Relaxed structures from a DFT study of N on Al's site in AlN (P63mc)

They can include metastable forms and reference structures, such as a clean host or a free molecule. Learned potentials proposed many of the starting structures, and made any amorphous part.

A periodic cell (Al149N151, charge +2), relaxed in HSE06:
300
Lattice="15.5237 0 0 -7.7618 13.4439 0 0 0 14.9044" pbc="T T T"
Al 9.274 1.748 0.025
Al 12.459 1.748 0.025
Al 0.018 1.803 0.001
Al 6.191 1.803 0.001
Al 10.866 4.471 0.006
Al 3.104 7.149 0.001
Al -3.106 7.171 0
Al 9.315 7.171 0
Al 1.611 9.847 0.025
Al 4.597 9.847 0.025
Al -4.658 9.858 0
Al -1.543 9.865 0.006
Al 7.752 9.865 0.006
N 3.104 12.548 0.013
Al 0.018 12.605 0.025
Al 6.19 12.605 0.025
N 3.104 12.548 1.555
N 0 1.793 1.895
N 3.104 1.792 1.895
N 6.208 1.793 1.895
N 9.307 1.786 1.891
N 12.425 1.786 1.891
N -1.555 4.478 1.891
N 1.551 4.482 1.895
N 4.657 4.482 1.895
N 7.764 4.478 1.891
N 10.866 4.477 1.897
N -3.105 7.17 1.896
N 0.001 7.174 1.891
N 3.104 7.17 1.895
N 6.207 7.174 1.891
N 9.314 7.17 1.895
N -4.658 9.859 1.896
N -1.549 9.862 1.897
N 1.561 9.857 1.891
N 4.648 9.857 1.891
N 7.757 9.862 1.897
N -6.214 12.547 1.891
N -3.101 12.547 1.891
N 0.002 12.557 1.891
N 6.207 12.557 1.891
Al 10.866 0.929 2.424
Al 1.524 11.635 2.424
Al 4.685 11.635 2.424
Al 1.556 0.897 2.486
Al 4.653 0.897 2.486
Al 7.745 0.906 2.5
Al 13.987 0.906 2.5
Al 0.002 3.589 2.486
Al 3.104 3.585 2.484
Al 6.207 3.589 2.486
Al 9.312 3.596 2.487
Al 12.421 3.596 2.487
Al -1.553 6.274 2.482
Al 1.55 6.271 2.486
Al 4.658 6.271 2.486
Al 7.762 6.274 2.482
Al 10.866 6.276 2.486
Al 3.104 8.944 2.5
Al -3.107 8.962 2.486
Al -0.008 8.956 2.487
Al 6.217 8.956 2.487
Al 9.316 8.962 2.486
Al -1.563 11.648 2.487
Al 7.771 11.648 2.487
Al -4.658 11.651 2.482
N 10.866 0.867 4.314
N 1.577 11.666 4.314
N 4.631 11.666 4.314
N 1.551 0.896 4.382
N 4.658 0.896 4.382
N 7.76 0.897 4.38
N 13.972 0.897 4.38
N -0.002 3.585 4.382
N 3.104 3.585 4.381
N 6.211 3.585 4.382
N 9.316 3.579 4.377
N 12.416 3.579 4.377
N -1.552 6.273 4.379
N 1.552 6.276 4.382
N 4.657 6.276 4.382
N 7.76 6.273 4.379
N 10.866 6.272 4.382
N -3.103 8.964 4.382
N 0.004 8.968 4.377
N 3.104 8.961 4.38
N 6.205 8.968 4.377
N 9.312 8.964 4.382
N -4.658 11.653 4.379
N -1.546 11.653 4.377
N 7.755 11.653 4.377
Al 0.004 1.795 4.975
Al 3.104 1.793 4.97
Al 6.205 1.795 4.975
Al 9.315 1.788 4.955
Al 12.418 1.788 4.955
Al -1.553 4.482 4.971
Al 1.552 4.481 4.97
Al 4.656 4.481 4.97
Al 7.761 4.482 4.971
Al 10.866 4.482 4.971
Al -3.105 7.17 4.97
Al 0 7.17 4.971
Al 3.104 7.165 4.975
Al 6.209 7.17 4.971
Al 9.313 7.17 4.97
Al -4.658 9.86 4.97
Al -1.553 9.859 4.971
Al 1.555 9.862 4.955
Al 4.653 9.862 4.955
Al 7.762 9.859 4.971
Al -6.21 12.548 4.971
Al -3.105 12.548 4.971
Al 0.004 12.55 4.955
Al 3.104 12.548 4.969
Al 6.205 12.55 4.955
N -0.004 1.791 6.871
N 3.104 1.792 6.868
N 6.213 1.791 6.871
N 9.32 1.788 6.852
N 12.413 1.788 6.852
N -1.555 4.48 6.868
N 1.551 4.482 6.868
N 4.658 4.482 6.868
N 7.764 4.48 6.868
N 10.866 4.478 6.869
N -3.105 7.17 6.867
N -0.001 7.173 6.868
N 3.104 7.175 6.871
N 6.209 7.173 6.868
N 9.313 7.17 6.867
N -4.658 9.86 6.867
N -1.55 9.861 6.869
N 1.553 9.867 6.852
N 4.655 9.867 6.852
N 7.759 9.861 6.869
N -6.213 12.546 6.868
N -3.103 12.546 6.868
N 0.007 12.545 6.852
N 3.104 12.548 6.859
N 6.201 12.545 6.852
Al 7.765 0.894 7.45
Al 10.866 0.902 7.448
Al 13.967 0.894 7.45
Al 3.104 8.967 7.45
Al 1.548 11.649 7.448
Al 4.661 11.649 7.448
Al 1.553 0.895 7.454
Al 4.656 0.895 7.454
Al -0.001 3.586 7.454
Al 3.104 3.585 7.452
Al 6.21 3.586 7.454
Al 9.314 3.583 7.452
Al 12.418 3.583 7.452
Al -1.553 6.274 7.455
Al 1.551 6.274 7.454
Al 4.658 6.274 7.454
Al 7.762 6.274 7.455
Al 10.866 6.274 7.453
Al -3.105 8.963 7.453
Al 0.001 8.965 7.452
Al 6.207 8.965 7.452
Al 9.314 8.963 7.453
Al -4.658 11.651 7.455
Al -1.55 11.652 7.452
Al 7.759 11.652 7.452
N 10.866 0.9 9.346
N 1.549 11.65 9.346
N 4.659 11.65 9.346
N 1.551 0.895 9.353
N 4.658 0.895 9.353
N 7.768 0.892 9.359
N 13.964 0.892 9.359
N -0.002 3.585 9.353
N 3.104 3.585 9.351
N 6.211 3.585 9.353
N 9.314 3.577 9.357
N 12.418 3.577 9.357
N -1.552 6.274 9.356
N 1.551 6.276 9.353
N 4.657 6.276 9.353
N 7.761 6.274 9.356
N 10.866 6.272 9.352
N -3.103 8.964 9.352
N 0.007 8.967 9.357
N 3.104 8.971 9.359
N 6.202 8.967 9.357
N 9.312 8.964 9.352
N -4.658 11.653 9.356
N -1.545 11.655 9.357
N 7.754 11.655 9.357
Al 0.001 1.794 9.931
Al 3.104 1.793 9.934
Al 6.207 1.794 9.931
Al 9.317 1.791 9.941
Al 12.415 1.791 9.941
Al -1.553 4.481 9.937
Al 1.552 4.481 9.934
Al 4.656 4.481 9.934
Al 7.762 4.481 9.937
Al 10.866 4.482 9.935
Al -3.106 7.171 9.936
Al 0 7.171 9.937
Al 3.104 7.169 9.931
Al 6.209 7.171 9.937
Al 9.314 7.171 9.936
Al -4.658 9.858 9.936
Al -1.553 9.859 9.935
Al 1.552 9.863 9.941
Al 4.657 9.863 9.941
Al 7.762 9.859 9.935
Al -6.211 12.548 9.937
Al -3.105 12.548 9.937
Al 0.003 12.546 9.941
Al 3.104 12.548 9.883
Al 6.205 12.546 9.941
N -0.005 1.79 11.833
N 3.104 1.791 11.834
N 6.213 1.79 11.833
N -1.561 4.475 11.842
N 1.551 4.482 11.834
N 4.658 4.482 11.834
N 7.769 4.475 11.842
N 10.866 4.476 11.838
N -3.106 7.171 11.836
N 0.001 7.181 11.842
N 3.104 7.175 11.833
N 6.207 7.181 11.842
N 9.314 7.171 11.836
N -4.658 9.859 11.836
N -1.548 9.862 11.838
N 7.757 9.862 11.838
N -6.22 12.544 11.842
N -3.096 12.544 11.842
N 3.104 12.548 11.772
N 9.334 1.771 11.866
N 12.398 1.771 11.867
N 1.561 9.888 11.867
N 4.648 9.888 11.867
N 0.029 12.542 11.866
N 6.18 12.542 11.867
Al 10.866 0.837 12.388
Al 1.553 0.897 12.416
Al 4.655 0.897 12.416
Al 7.754 0.901 12.416
Al 13.978 0.901 12.416
Al 0 3.586 12.416
Al 3.104 3.585 12.417
Al 6.208 3.586 12.416
Al 9.321 3.579 12.419
Al 12.411 3.579 12.419
Al -1.555 6.275 12.417
Al 1.552 6.273 12.416
Al 4.657 6.273 12.416
Al 7.763 6.275 12.417
Al 10.866 6.274 12.417
Al -3.105 8.963 12.417
Al 0.002 8.973 12.419
Al 3.104 8.954 12.416
Al 6.207 8.973 12.419
Al 9.313 8.963 12.417
Al -4.658 11.65 12.417
Al -1.543 11.648 12.419
Al 7.752 11.648 12.419
Al 1.604 11.682 12.388
Al 4.605 11.682 12.388
N 1.55 0.894 14.315
N 4.658 0.894 14.315
N 7.75 0.903 14.313
N 13.982 0.903 14.313
N 9.338 3.525 14.322
N 12.394 3.525 14.322
N -0.004 3.585 14.315
N 3.104 3.585 14.317
N 6.212 3.585 14.315
N -1.552 6.274 14.317
N 1.55 6.277 14.315
N 4.658 6.277 14.315
N 7.761 6.274 14.317
N 10.866 6.262 14.318
N -3.094 8.969 14.319
N 0.039 9.014 14.322
N 3.104 8.95 14.313
N 6.169 9.014 14.322
N 9.303 8.969 14.319
N -4.658 11.652 14.317
N -1.488 11.66 14.322
N 7.697 11.66 14.322
N 10.866 0.561 14.413
N 1.842 11.82 14.413
N 4.366 11.82 14.413
Al 3.104 1.792 14.902
Al -1.557 4.472 14.9
Al 1.551 4.482 14.902
Al 4.657 4.482 14.902
Al 7.765 4.472 14.9
Al 0.006 7.179 14.9
Al 6.203 7.179 14.9
Al -6.22 12.549 14.9
Al -3.095 12.549 14.9

A periodic cell (Al149N151, charge +1, net moment 1 μB), relaxed in HSE06:
300
Lattice="15.5237 0 0 -7.7618 13.4439 0 0 0 14.9044" pbc="T T T"
Al 9.293 1.71 0.034
Al 0.046 1.82 0.01
Al 3.118 1.799 -0.001
Al 12.512 1.801 0.044
Al -1.549 4.477 0.001
Al 1.564 4.491 -0.001
Al 10.868 4.465 0.011
Al 9.309 7.168 0.002
Al 4.575 9.883 0.034
Al 7.748 9.869 0.011
Al -6.212 12.554 0.001
Al 6.263 12.626 0.044
N 3.464 12.756 0.154
N 3.249 12.631 1.577
N 0.023 1.807 1.905
N 3.116 1.799 1.897
N 6.217 1.796 1.893
N 9.328 1.781 1.901
N 12.463 1.817 1.912
N -1.542 4.486 1.898
N 1.563 4.488 1.897
N 4.666 4.487 1.896
N 7.771 4.479 1.893
N 10.874 4.477 1.904
N -3.106 7.167 1.896
N 0.002 7.168 1.895
N 3.111 7.176 1.893
N 6.211 7.18 1.893
N 9.314 7.171 1.899
N 1.561 9.85 1.87
N -4.66 9.86 1.896
N -1.554 9.859 1.885
N 4.654 9.877 1.901
N 7.761 9.868 1.904
N -6.201 12.555 1.898
N -3.106 12.552 1.895
N -0.004 12.56 1.87
N 6.252 12.575 1.912
Al 1.547 11.649 2.33
Al 1.572 0.903 2.493
Al 4.664 0.899 2.483
Al 7.756 0.893 2.482
Al 14.012 0.921 2.517
Al 10.904 0.961 2.455
Al 0.015 3.6 2.493
Al 3.114 3.591 2.485
Al 6.214 3.587 2.483
Al 9.318 3.591 2.487
Al 12.436 3.613 2.502
Al -1.549 6.281 2.485
Al 1.557 6.279 2.483
Al 4.66 6.278 2.483
Al 7.763 6.275 2.482
Al 10.867 6.277 2.488
Al -3.105 8.963 2.477
Al -0.002 8.963 2.467
Al 3.098 8.96 2.482
Al 6.216 8.964 2.487
Al 9.316 8.962 2.488
Al -1.553 11.65 2.467
Al -4.65 11.652 2.485
Al 4.731 11.652 2.455
Al 7.794 11.653 2.502
N 10.883 0.884 4.334
N 1.598 11.678 4.263
N 4.654 11.673 4.334
N 1.56 0.899 4.388
N 4.665 0.899 4.38
N 7.77 0.902 4.37
N 13.985 0.905 4.397
N 0.006 3.591 4.388
N 3.111 3.589 4.383
N 6.216 3.587 4.381
N 9.321 3.582 4.38
N 12.424 3.588 4.392
N -1.55 6.277 4.382
N 1.558 6.28 4.38
N 4.662 6.279 4.381
N 7.762 6.275 4.381
N 10.867 6.273 4.385
N -3.104 8.964 4.375
N 0.007 8.972 4.364
N 3.113 8.968 4.37
N 6.21 8.971 4.38
N 9.313 8.964 4.385
N -4.654 11.653 4.382
N -1.542 11.654 4.364
N 7.766 11.655 4.392
Al 1.561 9.877 4.923
Al 0.02 12.547 4.923
Al 0.016 1.802 4.984
Al 3.115 1.797 4.971
Al 6.215 1.795 4.968
Al 9.321 1.79 4.956
Al 12.43 1.796 4.972
Al -1.545 4.488 4.979
Al 1.561 4.488 4.971
Al 4.663 4.486 4.969
Al 7.766 4.482 4.972
Al 10.869 4.484 4.978
Al -3.104 7.173 4.968
Al 0.005 7.178 4.962
Al 3.109 7.175 4.968
Al 6.212 7.174 4.972
Al 9.314 7.171 4.972
Al -4.655 9.86 4.968
Al -1.55 9.861 4.954
Al 4.658 9.867 4.956
Al 7.765 9.86 4.978
Al -3.096 12.549 4.962
Al -6.201 12.551 4.979
Al 3.111 12.552 4.96
Al 6.218 12.556 4.972
N 1.555 9.871 6.829
N 0.011 12.545 6.829
N 0.001 1.794 6.879
N 3.109 1.795 6.868
N 6.217 1.792 6.865
N 9.325 1.788 6.853
N 12.417 1.789 6.867
N -1.552 4.48 6.874
N 1.556 4.485 6.868
N 4.663 4.485 6.868
N 7.768 4.48 6.871
N 10.867 4.478 6.875
N -3.106 7.169 6.866
N 0.001 7.172 6.858
N 3.108 7.178 6.865
N 6.211 7.177 6.871
N 9.313 7.17 6.87
N -4.659 9.859 6.866
N -1.554 9.859 6.851
N 4.658 9.871 6.853
N 7.758 9.862 6.875
N -6.211 12.549 6.874
N -3.103 12.548 6.858
N 3.105 12.549 6.85
N 6.205 12.549 6.867
Al 4.662 0.896 7.449
Al 7.769 0.891 7.441
Al 1.554 6.279 7.449
Al -3.105 8.963 7.448
Al 0.001 8.967 7.433
Al 3.103 8.973 7.441
Al 1.549 11.65 7.44
Al -1.548 11.651 7.433
Al 1.558 0.898 7.458
Al 10.867 0.895 7.457
Al 13.972 0.897 7.462
Al 0.004 3.59 7.458
Al 3.109 3.588 7.453
Al 6.213 3.585 7.455
Al 9.316 3.579 7.459
Al 12.42 3.583 7.461
Al -1.552 6.277 7.451
Al 4.658 6.278 7.455
Al 7.761 6.274 7.459
Al 10.866 6.274 7.456
Al 6.204 8.968 7.459
Al 9.313 8.963 7.456
Al -4.655 11.651 7.451
Al 4.656 11.654 7.457
Al 7.76 11.654 7.461
N 4.659 0.896 9.347
N 7.769 0.893 9.346
N -1.557 6.269 9.349
N 1.552 6.277 9.347
N -3.111 8.959 9.346
N -0.005 8.96 9.331
N 3.105 8.971 9.346
N -1.558 11.649 9.331
N 1.54 11.645 9.33
N -4.664 11.65 9.349
N 1.553 0.897 9.355
N 10.865 0.887 9.357
N 13.966 0.894 9.368
N 0.001 3.586 9.355
N 3.107 3.587 9.351
N 6.212 3.584 9.354
N 9.314 3.569 9.365
N 12.416 3.572 9.364
N 4.657 6.277 9.354
N 7.757 6.272 9.36
N 10.861 6.267 9.355
N 6.195 8.971 9.365
N 9.305 8.962 9.355
N 4.648 11.656 9.357
N 7.749 11.656 9.364
Al 0.004 1.795 9.937
Al 3.109 1.794 9.934
Al 6.212 1.789 9.932
Al -1.553 4.479 9.938
Al 1.555 4.485 9.934
Al 4.659 4.483 9.937
Al 7.763 4.477 9.944
Al 10.864 4.477 9.942
Al -3.109 7.168 9.935
Al -0.004 7.17 9.928
Al 3.102 7.175 9.932
Al 6.206 7.174 9.944
Al 9.311 7.169 9.94
Al -4.662 9.858 9.935
Al -1.557 9.857 9.925
Al 1.54 9.854 9.928
Al 7.756 9.86 9.942
Al -6.213 12.549 9.938
Al -3.108 12.545 9.928
Al -0.011 12.541 9.928
Al 3.08 12.534 9.924
Al 9.318 1.778 9.953
Al 12.411 1.783 9.953
Al 4.646 9.87 9.953
Al 6.197 12.547 9.953
N 0.001 1.794 11.836
N 3.107 1.795 11.832
N 6.214 1.79 11.832
N -1.561 4.467 11.839
N 1.555 4.483 11.832
N 4.663 4.485 11.836
N 7.773 4.471 11.848
N 10.863 4.469 11.843
N -3.114 7.162 11.833
N -0.01 7.159 11.825
N 3.104 7.177 11.832
N 6.205 7.186 11.848
N 9.309 7.168 11.839
N 1.535 9.84 11.813
N -4.67 9.856 11.833
N -1.566 9.852 11.823
N 7.749 9.863 11.843
N -6.227 12.549 11.839
N -3.12 12.546 11.825
N -0.026 12.543 11.813
N 3.056 12.52 11.819
N 9.341 1.756 11.883
N 12.399 1.763 11.875
N 4.638 9.901 11.883
N 6.173 12.546 11.875
Al 10.873 0.812 12.423
Al 1.558 0.899 12.418
Al 4.657 0.892 12.413
Al 7.752 0.873 12.418
Al 13.985 0.905 12.428
Al 0.005 3.59 12.418
Al 3.109 3.588 12.418
Al 6.21 3.58 12.42
Al 9.322 3.563 12.431
Al 12.412 3.574 12.421
Al -1.56 6.267 12.415
Al 1.548 6.277 12.413
Al 4.653 6.278 12.42
Al 7.759 6.273 12.423
Al 10.86 6.267 12.421
Al -3.116 8.957 12.415
Al -0.016 8.952 12.415
Al 3.079 8.966 12.418
Al 6.193 8.981 12.431
Al 9.305 8.961 12.421
Al -4.668 11.649 12.415
Al -1.57 11.643 12.415
Al 4.587 11.7 12.423
Al 7.748 11.652 12.421
Al 1.503 11.623 12.458
N 1.565 0.899 14.318
N 4.658 0.895 14.313
N 7.759 0.876 14.314
N 14.02 0.925 14.327
N 9.345 3.507 14.334
N 0.009 3.595 14.318
N 3.112 3.59 14.317
N 6.216 3.58 14.318
N 12.41 3.55 14.324
N -1.569 6.254 14.314
N 1.552 6.276 14.313
N 4.655 6.283 14.318
N 7.755 6.27 14.323
N 10.854 6.253 14.322
N -0.036 8.92 14.308
N -3.127 8.95 14.314
N 3.085 8.971 14.314
N 6.156 9.029 14.334
N 9.29 8.963 14.322
N -4.683 11.648 14.314
N -1.608 11.642 14.308
N 1.399 11.564 14.278
N 7.727 11.662 14.324
N 11.001 0.616 14.471
N 4.481 11.909 14.471
Al 6.208 1.786 14.9
Al 4.665 4.487 14.902
Al 7.771 4.462 14.901
Al -3.114 7.162 14.902
Al -0.013 7.152 14.9
Al 3.098 7.173 14.9
Al 6.197 7.188 14.901
Al -4.67 9.856 14.902
Al -1.568 9.851 14.887
Al 1.507 9.856 14.867
Al -3.128 12.546 14.9
Al -0.025 12.51 14.867

A periodic cell (Al149N151), relaxed in HSE06:
300
Lattice="15.5237 0 0 -7.7618 13.4439 0 0 0 14.9044" pbc="T T T"
Al 9.315 1.683 0.029
Al 12.479 1.749 0.046
Al 0.033 1.813 0.005
Al 3.114 1.799 0
Al -1.556 4.466 0.002
Al 1.561 4.488 0
Al 4.665 4.487 -0.001
Al 10.871 4.452 0.009
Al 9.307 7.167 0.003
Al 4.561 9.916 0.029
Al 7.738 9.88 0.009
Al -6.226 12.555 0.002
Al 6.201 12.623 0.046
N 3.871 12.991 0.297
N 3.26 12.639 1.625
N 0.021 1.806 1.905
N 3.114 1.8 1.899
N 6.215 1.797 1.895
N 9.332 1.776 1.906
N 12.459 1.824 1.926
N -1.542 4.488 1.902
N 1.563 4.488 1.899
N 4.666 4.487 1.898
N 7.771 4.478 1.895
N 10.872 4.479 1.905
N -3.107 7.168 1.897
N 0.001 7.167 1.897
N 3.11 7.174 1.895
N 6.21 7.181 1.895
N 9.313 7.171 1.9
N 1.559 9.843 1.867
N -4.661 9.86 1.897
N -1.556 9.858 1.884
N 4.65 9.884 1.906
N 7.762 9.867 1.905
N -6.199 12.555 1.902
N -3.108 12.552 1.897
N -0.011 12.563 1.867
N 6.256 12.569 1.926
Al 1.581 11.669 2.257
Al 1.568 0.903 2.49
Al 4.663 0.898 2.482
Al 7.76 0.892 2.476
Al 10.91 0.946 2.475
Al 14.003 0.916 2.511
Al 0.012 3.597 2.49
Al 3.113 3.591 2.485
Al 6.214 3.587 2.483
Al 9.32 3.583 2.482
Al 12.434 3.609 2.499
Al -1.55 6.28 2.485
Al 1.556 6.28 2.482
Al 4.66 6.279 2.483
Al 7.761 6.275 2.481
Al 10.866 6.275 2.486
Al -3.105 8.964 2.476
Al 0.001 8.968 2.462
Al 3.099 8.965 2.476
Al 6.21 8.97 2.482
Al 9.313 8.963 2.486
Al -4.651 11.653 2.485
Al -1.548 11.651 2.462
Al 4.72 11.666 2.475
Al 7.789 11.655 2.499
N 1.605 11.683 4.24
N 1.561 0.9 4.389
N 4.664 0.9 4.38
N 7.769 0.904 4.368
N 10.883 0.893 4.357
N 13.986 0.906 4.399
N 0.007 3.592 4.389
N 3.111 3.59 4.384
N 6.215 3.588 4.382
N 9.32 3.585 4.38
N 12.425 3.593 4.394
N -1.549 6.28 4.383
N 1.558 6.28 4.38
N 4.662 6.279 4.382
N 7.762 6.275 4.381
N 10.866 6.275 4.385
N -3.104 8.964 4.376
N 0.007 8.973 4.363
N 3.114 8.967 4.368
N 6.211 8.97 4.38
N 9.314 8.964 4.385
N -4.652 11.653 4.383
N -1.541 11.654 4.363
N 4.661 11.669 4.357
N 7.771 11.654 4.394
Al 1.564 9.888 4.907
Al 0.03 12.545 4.907
Al 0.014 1.802 4.981
Al 3.114 1.797 4.97
Al 6.217 1.794 4.965
Al 9.32 1.792 4.957
Al 12.431 1.8 4.972
Al -1.545 4.49 4.976
Al 1.56 4.489 4.97
Al 4.664 4.486 4.969
Al 7.767 4.482 4.97
Al 10.869 4.485 4.975
Al -3.104 7.174 4.968
Al 0.006 7.181 4.96
Al 3.108 7.178 4.965
Al 6.212 7.176 4.97
Al 9.314 7.171 4.971
Al -4.655 9.86 4.968
Al -1.548 9.862 4.951
Al 4.659 9.866 4.957
Al 7.765 9.861 4.975
Al -3.093 12.549 4.96
Al -6.2 12.551 4.976
Al 3.11 12.552 4.955
Al 6.221 12.556 4.972
N -1.554 9.859 6.849
N 1.555 9.873 6.821
N 0.013 12.545 6.821
N 3.105 12.549 6.848
N 0.003 1.796 6.877
N 3.109 1.796 6.867
N 6.217 1.793 6.863
N 9.322 1.791 6.854
N 12.419 1.792 6.868
N -1.551 4.482 6.873
N 1.557 4.486 6.867
N 4.662 4.486 6.868
N 7.767 4.482 6.87
N 10.866 4.48 6.874
N -3.107 7.17 6.866
N 0.001 7.174 6.858
N 3.107 7.178 6.863
N 6.211 7.176 6.87
N 9.313 7.171 6.871
N -4.659 9.859 6.866
N 4.659 9.868 6.854
N 7.759 9.861 6.874
N -6.209 12.55 6.873
N -3.102 12.549 6.858
N 6.208 12.55 6.868
Al 4.662 0.896 7.448
Al 7.77 0.89 7.438
Al 1.554 6.28 7.448
Al -3.104 8.964 7.448
Al 0.004 8.971 7.43
Al 3.102 8.975 7.438
Al -1.544 11.653 7.43
Al 1.55 11.651 7.437
Al 1.558 0.899 7.457
Al 10.868 0.895 7.452
Al 13.972 0.898 7.46
Al 0.004 3.591 7.457
Al 3.109 3.589 7.453
Al 6.214 3.585 7.455
Al 9.316 3.579 7.46
Al 12.42 3.584 7.46
Al -1.551 6.278 7.451
Al 4.658 6.279 7.455
Al 7.761 6.275 7.46
Al 10.866 6.274 7.457
Al 6.204 8.969 7.46
Al 9.313 8.964 7.457
Al -4.654 11.652 7.451
Al 4.655 11.655 7.452
Al 7.76 11.654 7.46
N 4.659 0.896 9.345
N 7.768 0.893 9.342
N 10.864 0.888 9.349
N -1.557 6.27 9.349
N 1.552 6.277 9.345
N -3.111 8.96 9.346
N -0.004 8.961 9.329
N 3.104 8.972 9.342
N 1.54 11.646 9.325
N -4.664 11.651 9.349
N -1.557 11.65 9.329
N 4.648 11.656 9.349
N 1.554 0.897 9.353
N 13.967 0.895 9.362
N 0.001 3.588 9.353
N 3.107 3.588 9.35
N 6.212 3.585 9.353
N 9.314 3.571 9.364
N 12.416 3.575 9.361
N 4.657 6.278 9.353
N 7.757 6.272 9.361
N 10.861 6.268 9.356
N 6.196 8.971 9.364
N 9.305 8.963 9.356
N 7.75 11.656 9.361
Al 0.002 1.795 9.936
Al 3.108 1.794 9.935
Al 6.213 1.788 9.933
Al -1.555 4.478 9.94
Al 1.554 4.485 9.935
Al 4.659 4.484 9.937
Al 7.764 4.477 9.946
Al 10.865 4.475 9.946
Al -3.109 7.168 9.937
Al -0.004 7.171 9.929
Al 3.102 7.178 9.933
Al 6.205 7.176 9.946
Al 9.311 7.169 9.943
Al -4.662 9.858 9.937
Al -1.555 9.858 9.926
Al 1.542 9.858 9.933
Al 7.754 9.863 9.946
Al -6.215 12.549 9.94
Al -3.107 12.545 9.929
Al -0.007 12.541 9.933
Al 3.082 12.536 9.928
Al 9.319 1.776 9.954
Al 12.41 1.782 9.952
Al 4.645 9.873 9.954
Al 6.194 12.547 9.952
N 0.003 1.795 11.83
N 3.106 1.795 11.832
N 6.212 1.79 11.831
N -1.562 4.466 11.839
N 1.554 4.483 11.832
N 4.662 4.485 11.836
N 7.772 4.472 11.849
N 10.864 4.467 11.846
N -3.115 7.161 11.835
N -0.011 7.158 11.824
N 3.103 7.175 11.831
N 6.205 7.185 11.849
N 9.309 7.168 11.841
N 1.536 9.841 11.814
N -4.671 9.857 11.835
N -1.567 9.852 11.823
N 7.747 9.866 11.846
N -6.229 12.549 11.839
N -3.122 12.546 11.824
N -0.025 12.544 11.814
N 3.056 12.521 11.812
N 9.337 1.758 11.875
N 12.398 1.763 11.861
N 4.637 9.898 11.875
N 6.172 12.546 11.861
Al 10.871 0.809 12.446
Al 1.555 0.899 12.42
Al 4.657 0.892 12.416
Al 7.754 0.874 12.423
Al 13.981 0.903 12.425
Al 0.003 3.587 12.42
Al 3.108 3.588 12.419
Al 6.21 3.58 12.422
Al 9.322 3.558 12.437
Al 12.413 3.563 12.433
Al -1.561 6.264 12.419
Al 1.547 6.277 12.416
Al 4.652 6.279 12.422
Al 7.757 6.272 12.427
Al 10.86 6.264 12.425
Al -3.116 8.957 12.418
Al -0.015 8.954 12.418
Al 3.081 8.969 12.423
Al 6.189 8.985 12.437
Al 9.301 8.963 12.425
Al -1.568 11.645 12.418
Al -4.671 11.651 12.419
Al 4.583 11.7 12.446
Al 7.739 11.659 12.433
Al 1.51 11.628 12.484
N 1.565 0.902 14.319
N 4.654 0.897 14.314
N 7.749 0.879 14.315
N 14.024 0.928 14.311
N 9.34 3.503 14.337
N 12.416 3.541 14.332
N 0.01 3.595 14.319
N 3.112 3.59 14.318
N 6.213 3.581 14.319
N -1.571 6.249 14.317
N 1.55 6.273 14.314
N 4.654 6.281 14.319
N 7.752 6.27 14.325
N 10.852 6.25 14.324
N -3.131 8.949 14.315
N -0.044 8.908 14.308
N 3.082 8.962 14.315
N 6.151 9.028 14.338
N 9.286 8.964 14.324
N -4.689 11.649 14.317
N -1.623 11.642 14.308
N 1.376 11.551 14.289
N 7.721 11.672 14.332
N 10.96 0.681 14.422
N 4.517 11.842 14.422
Al 6.209 1.785 14.901
Al 7.774 4.458 14.902
Al -0.017 7.147 14.901
Al -3.116 7.158 14.902
Al 3.097 7.175 14.901
Al 6.194 7.195 14.902
Al -4.674 9.857 14.902
Al -1.568 9.851 14.885
Al 1.503 9.856 14.862
Al -3.134 12.547 14.901
Al -0.028 12.508 14.862
